Relaxed structures from a DFT study of gaseous ClOF; name: fluorooxochlorine

They can include metastable forms and fragments. An ion may have rearranged or come apart. Learned potentials proposed many of the starting structures.

The neutral form of ClOF (1 Cl, 1 F and 1 O atoms, singlet), relaxed in ωB97X-D3(BJ):
3
pbc="F F F"
Cl 0.306 0.439 0.28
O -1.16 0.528 0.135
F 0.854 -0.967 -0.415

The cation of ClOF (1 Cl, 1 F and 1 O atoms, charge +1, doublet), relaxed in ωB97X-D3(BJ):
3
pbc="F F F"
Cl 0.307 0.39 0.277
O -1.111 0.523 0.128
F 0.804 -0.913 -0.406

The anion of ClOF (1 Cl, 1 F and 1 O atoms, charge -1, doublet), relaxed in ωB97X-D3(BJ):
3
pbc="F F F"
Cl -0.078 0.14 0.079
O -0.776 1.394 0.799
F 0.854 -1.533 -0.877
